Relaxed surfaces of NbTaO5 (Cm)

Miller indices refer to the conventional cell with roughly a = 12.8 Å, b = 3.8 Å, c = 4.0 Å, beta = 90.8°. A slab's termination, or an adsorbate's site, needn't be the most stable one. Unless it was free, the lattice is the bulk crystal's, which may come from another functional.

A (010) slab (6 Nb, 30 O and 6 Ta atoms), relaxed in r2SCAN+rVV10 with the first 14 atoms held:
42
Lattice="3.9177 0 0 -0.1303 12.9339 0 0 0 24.464" pbc="T T F"
O 0.006 0 11.276
Nb 0.206 1.874 11.276
O 1.99 1.934 11.276
O 3.869 4.084 11.276
O -0.073 8.868 11.276
O 1.805 11.014 11.276
Ta 3.637 11.028 11.276
O -0.008 2.401 13.188
O 1.87 4.547 13.188
Ta 3.702 4.561 13.188
O -0.059 6.467 13.188
Nb 0.141 8.341 13.188
O 1.925 8.401 13.188
O 3.804 10.551 13.188
O 1.93 1.949 7
O 1.832 10.982 7.043
O 3.902 0.005 7.395
Nb 0.163 1.958 7.481
O 3.84 3.899 7.462
O -0.069 9.02 7.481
Ta 3.691 10.998 7.488
O -0.063 6.449 9.199
Nb 0.085 8.338 9.244
O 0.037 2.24 9.327
Ta 3.749 4.554 9.267
O 3.774 10.749 9.316
O 1.886 4.453 9.367
O 1.892 8.479 9.382
O 1.958 2.012 15.082
O 3.84 4.282 15.148
O -0.028 8.707 15.137
O 1.821 10.92 15.097
Nb 0.15 1.871 15.22
Ta 3.684 11.021 15.197
O -0.128 12.916 15.265
O -0.004 2.553 16.983
Ta 3.756 4.531 16.976
Nb 0.097 8.425 16.983
O 3.775 10.366 17.002
O 3.837 6.472 17.069
O 1.898 4.515 17.421
O 1.865 8.416 17.464

A (010) slab (9 Nb, 45 O and 9 Ta atoms), relaxed in r2SCAN+rVV10 with the first 21 atoms held:
63
Lattice="3.9177 0 0 -0.1303 12.9339 0 0 0 30.2025" pbc="T T F"
O -0.008 2.401 13.188
O 1.87 4.547 13.188
Ta 3.702 4.561 13.188
O -0.059 6.467 13.188
Nb 0.141 8.341 13.188
O 1.925 8.401 13.188
O 3.804 10.551 13.188
O 0.006 0 15.101
Nb 0.206 1.874 15.101
O 1.99 1.934 15.101
O 3.869 4.084 15.101
O -0.073 8.868 15.101
O 1.805 11.014 15.101
Ta 3.637 11.028 15.101
O -0.008 2.401 17.014
O 1.87 4.547 17.014
Ta 3.702 4.561 17.014
O -0.059 6.467 17.014
Nb 0.141 8.341 17.014
O 1.925 8.401 17.014
O 3.804 10.551 17.014
O 1.951 1.933 7.043
O 1.826 10.969 7.074
O 3.777 12.927 7.359
Nb 0.186 1.93 7.518
O 3.851 3.873 7.491
O -0.071 9.015 7.506
Ta 3.678 11 7.514
O -0.061 6.437 9.216
Ta 3.762 4.539 9.28
Nb 0.079 8.327 9.253
O 3.759 10.797 9.34
O 0.065 2.17 9.364
O 1.895 4.442 9.385
O 1.889 8.461 9.403
O 1.78 11.027 11.236
Nb 0.252 1.85 11.336
O 2.033 1.9 11.259
O -0.037 4.032 11.263
O -0.085 8.916 11.261
Ta 3.606 11.025 11.324
O -0.114 12.924 11.494
O -0.114 12.924 18.708
Nb 0.252 1.85 18.867
O 2.033 1.9 18.944
O -0.037 4.032 18.939
O -0.085 8.916 18.941
Ta 3.606 11.025 18.878
O 1.78 11.027 18.966
O 0.065 2.17 20.839
O 1.895 4.442 20.817
O 1.889 8.461 20.799
Ta 3.762 4.539 20.923
Nb 0.079 8.327 20.949
O 3.759 10.797 20.862
O -0.061 6.437 20.986
Nb 0.186 1.93 22.685
O 3.851 3.873 22.711
O -0.071 9.015 22.696
Ta 3.678 11 22.689
O 3.777 12.927 22.844
O 1.826 10.969 23.129
O 1.951 1.933 23.16
